Relaxed structures: I-42d MgGeP2(001) on P4/nmm SnO(001)

2 cells of MgGeP2(001) on 5 of SnO(001), with [110] along [120]; the film is strained by +4.5% and +4.5% in the plane and −6.7% along its normal. The learned potential PET-MAD placed the film on the substrate, for up to three pairs of terminations. DFT then relaxed up to 6 Å on each side of the interface, with the rest of the substrate held and the rest of the film rigid, and the same atoms of each slab alone.

The interface (14 Ge, 14 Mg, 50 O, 28 P and 50 Sn atoms), relaxed in r2SCAN+rVV10:
156
Lattice="3.7972 7.5945 0 -7.5945 3.7972 0 0 0 53.76" pbc="T T F"
Sn -3.802 1.901 6.52
Sn -0.005 1.901 6.52
Sn -3.802 5.698 6.52
Sn -0.005 5.698 6.52
Sn -3.802 9.496 6.52
O -0.006 0.004 7.682
O -1.905 1.902 7.682
O -3.803 3.801 7.682
O -0.006 3.801 7.682
O -5.702 5.699 7.682
O -1.905 5.699 7.682
O 1.892 5.699 7.682
O -3.803 7.598 7.682
O -0.006 7.598 7.682
O -1.905 9.496 7.682
Sn -5.7 3.8 8.834
Sn -1.903 3.8 8.834
Sn 1.894 3.8 8.834
Sn -1.903 7.598 8.834
Sn 1.894 7.598 8.834
Sn -3.797 1.899 11.425
Sn 0 1.899 11.425
Sn -3.797 5.696 11.425
Sn 0 5.696 11.425
Sn -3.797 9.493 11.425
O 0 0 12.577
O -1.899 1.899 12.577
O -3.797 3.797 12.577
O 0 3.797 12.577
O -5.696 5.696 12.577
O -1.899 5.696 12.577
O 1.899 5.696 12.577
O -3.797 7.594 12.577
O 0 7.594 12.577
O -1.899 9.493 12.577
Sn -5.696 3.797 13.729
Sn -1.899 3.797 13.729
Sn 1.899 3.797 13.729
Sn -1.899 7.594 13.729
Sn 1.899 7.594 13.729
Sn -3.797 1.899 16.196
Sn 0 1.899 16.196
Sn -3.797 5.696 16.196
Sn 0 5.696 16.196
Sn -3.797 9.493 16.196
O 0 0 17.348
O -1.899 1.899 17.348
O -3.797 3.797 17.348
O 0 3.797 17.348
O -5.696 5.696 17.348
O -1.899 5.696 17.348
O 1.899 5.696 17.348
O -3.797 7.594 17.348
O 0 7.594 17.348
O -1.899 9.493 17.348
Sn -5.696 3.797 18.5
Sn -1.899 3.797 18.5
Sn 1.899 3.797 18.5
Sn -1.899 7.594 18.5
Sn 1.899 7.594 18.5
Sn -3.797 1.899 20.967
Sn 0 1.899 20.967
Sn -3.797 5.696 20.967
Sn 0 5.696 20.967
Sn -3.797 9.493 20.967
O 0 0 22.119
O -1.899 1.899 22.119
O -3.797 3.797 22.119
O 0 3.797 22.119
O -5.696 5.696 22.119
O -1.899 5.696 22.119
O 1.899 5.696 22.119
O -3.797 7.594 22.119
O 0 7.594 22.119
O -1.899 9.493 22.119
Sn -5.696 3.797 23.27
Sn -1.899 3.797 23.27
Sn 1.899 3.797 23.27
Sn -1.899 7.594 23.27
Sn 1.899 7.594 23.27
Sn -0.088 1.952 25.843
Sn -3.725 5.665 25.809
Sn 0.065 9.42 25.836
Sn -3.85 9.465 25.76
Sn -0.024 5.664 26.016
O -7.544 3.805 26.824
O -3.889 3.755 26.851
O -3.768 7.568 26.894
O -1.926 9.447 26.9
O -1.906 1.944 26.983
O -5.672 5.708 26.958
O 1.941 5.665 27.041
O -0.044 7.584 27.134
O 0.021 3.749 27.174
O -1.952 5.618 27.158
Sn -5.72 3.773 27.789
Sn -5.591 7.541 28.175
Sn -1.982 7.63 28.19
Sn -1.819 3.759 28.336
Sn 1.833 7.494 28.334
P 0.094 5.464 29.801
P -5.937 3.347 30.141
Ge 0.171 1.338 30.781
Mg -3.509 3.23 30.842
Ge -1.129 6.68 31.173
Mg 2.072 5.044 31.272
P -2.533 5.189 32.231
P -6.162 6.607 32.244
P 3.196 7.127 32.229
P -0.394 8.636 32.196
Mg -2.444 9.749 33.441
Mg -0.499 3.984 33.465
Ge -4.363 5.949 33.529
Ge 1.399 7.806 33.518
P -1.678 2.068 34.75
P -5.076 4.079 34.741
P 0.597 5.978 34.74
P -3.55 7.774 34.747
Mg 0.422 1.176 35.985
Ge -3.377 3.075 35.987
Ge 2.318 4.973 35.987
Mg -1.477 6.872 35.985
P 1.301 3.265 37.22
P -2.36 4.783 37.219
P 3.336 6.682 37.219
P -0.597 8.961 37.22
Ge -0.529 4.026 38.456
Mg -4.325 5.923 38.452
Mg 1.371 7.822 38.452
Ge -2.428 9.721 38.456
P -1.287 2.191 39.689
P -5.467 3.96 39.689
P 0.229 5.858 39.689
P -3.185 7.887 39.689
Ge 0.42 1.176 40.925
Mg -3.375 3.075 40.923
Mg 2.321 4.973 40.923
Ge -1.479 6.872 40.925
P -2.48 5.15 42.136
P 3.216 7.049 42.136
P 1.407 2.888 42.197
P -0.491 8.584 42.197
Ge -4.295 5.923 43.356
Ge 1.401 7.822 43.356
Mg -0.576 4.03 43.469
Mg -2.475 9.726 43.469
P -5.058 4.124 44.629
P 0.638 6.023 44.629
P -1.658 2 44.705
P -3.556 7.696 44.705
Ge -3.696 2.59 45.704
Ge 2 4.488 45.704
Mg 0.653 1.499 45.897
Mg -1.245 7.195 45.897
P 0.722 3.599 47.199
P -1.177 9.295 47.199

The strained slab of I-42d MgGeP2(001) alone (14 Ge, 14 Mg and 28 P atoms), relaxed in r2SCAN+rVV10:
56
Lattice="3.7972 7.5945 0 -7.5945 3.7972 0 0 0 30.72" pbc="T T F"
P -5.832 3.184 6.736
P -0.141 5.072 6.741
Mg -3.66 3.273 7.89
Mg 2.034 5.173 7.889
Ge -6.714 4.594 8.098
Ge -1.019 6.493 8.095
P -6.104 6.64 9.081
P -0.407 8.537 9.081
P -2.561 5.159 9.2
P 3.137 7.055 9.2
Mg -0.536 3.957 10.286
Mg -2.435 9.65 10.287
Ge -4.353 5.921 10.463
Ge 1.344 7.82 10.463
P -5.106 4.026 11.625
P 0.59 5.925 11.625
P -1.669 2.051 11.668
P -3.567 7.746 11.668
Mg 0.409 1.141 12.891
Ge -3.391 3.039 12.893
Ge 2.305 4.938 12.893
Mg -1.49 6.837 12.891
P 1.288 3.23 14.125
P -2.373 4.748 14.125
P 3.322 6.646 14.125
P -0.61 8.926 14.125
Ge -0.543 3.99 15.362
Mg -4.338 5.888 15.357
Mg 1.357 7.786 15.357
Ge -2.441 9.686 15.362
P -1.3 2.156 16.594
P -5.48 3.924 16.594
P 0.215 5.823 16.594
P -3.199 7.852 16.594
Ge 0.406 1.141 17.831
Mg -3.389 3.039 17.829
Mg 2.307 4.938 17.829
Ge -1.492 6.837 17.831
P -2.493 5.115 19.041
P 3.203 7.014 19.041
P 1.394 2.853 19.102
P -0.504 8.549 19.102
Ge -4.308 5.888 20.261
Ge 1.388 7.787 20.261
Mg -0.59 3.995 20.375
Mg -2.488 9.691 20.375
P -5.071 4.089 21.534
P 0.625 5.988 21.534
P -1.671 1.965 21.611
P -3.569 7.661 21.611
Ge -3.709 2.554 22.609
Ge 1.987 4.453 22.609
Mg 0.64 1.463 22.803
Mg -1.259 7.159 22.803
P 0.709 3.564 24.104
P -1.19 9.26 24.104
